Relaxed surfaces of Ga2MoO6 (P42/mnm)

Miller indices refer to the conventional cell with roughly a = 4.6 Å, c = 9.0 Å. A slab's termination, or an adsorbate's site, needn't be the most stable one. Unless it was free, the lattice is the bulk crystal's, which may come from another functional.

A (110) slab (16 Ga, 8 Mo and 48 O atoms), relaxed in r2SCAN:
72
Lattice="6.4771 0 0 0 8.8531 0 0 0 28.1633" pbc="T T F"
O 0 0 7.069
O 3.239 2.947 7.946
O 3.239 5.906 7.946
Mo 0 0 8.745
Mo 3.239 4.427 8.895
O 1.277 1.457 9.03
O 5.2 1.457 9.03
O 1.246 4.427 8.982
O 5.232 4.427 8.982
O 1.277 7.396 9.03
O 5.2 7.396 9.03
Ga 0 2.974 9.342
Ga 0 5.879 9.342
Ga 3.239 1.57 9.433
Ga 3.239 7.283 9.433
O 3.239 0 10.384
O 3.239 3.085 10.486
O 3.239 5.768 10.486
O 0 0 11.038
O 0 3.044 11.196
O 0 5.809 11.196
Ga 0 1.423 12.205
Ga 0 7.43 12.205
O 1.982 1.41 12.429
O 4.495 1.41 12.429
Ga 3.239 2.985 12.361
Ga 3.239 5.868 12.361
O 1.982 7.444 12.429
O 4.495 7.444 12.429
Mo 3.239 0 12.624
O 1.932 4.427 12.563
O 4.545 4.427 12.563
Mo 0 4.427 12.664
O 0 0 13.726
O 0 2.932 13.701
O 0 5.921 13.701
O 3.239 0 14.437
O 3.239 2.932 14.462
O 3.239 5.921 14.462
Mo 0 0 15.539
Mo 3.239 4.427 15.499
O 1.307 4.427 15.601
O 5.171 4.427 15.601
O 1.257 1.41 15.734
O 5.22 1.41 15.734
O 1.257 7.444 15.734
O 5.22 7.444 15.734
Ga 0 2.985 15.802
Ga 0 5.868 15.802
Ga 3.239 1.423 15.958
Ga 3.239 7.43 15.958
O 3.239 3.044 16.967
O 3.239 5.809 16.967
O 3.239 0 17.125
O 0 3.085 17.677
O 0 5.768 17.677
O 0 0 17.779
Ga 0 1.57 18.73
Ga 0 7.283 18.73
Ga 3.239 2.974 18.821
Ga 3.239 5.879 18.821
O 1.962 1.457 19.134
O 4.515 1.457 19.134
O 1.962 7.396 19.134
O 4.515 7.396 19.134
O 1.993 4.427 19.182
O 4.484 4.427 19.182
Mo 0 4.427 19.268
Mo 3.239 0 19.419
O 0 2.947 20.217
O 0 5.906 20.217
O 3.239 0 21.095
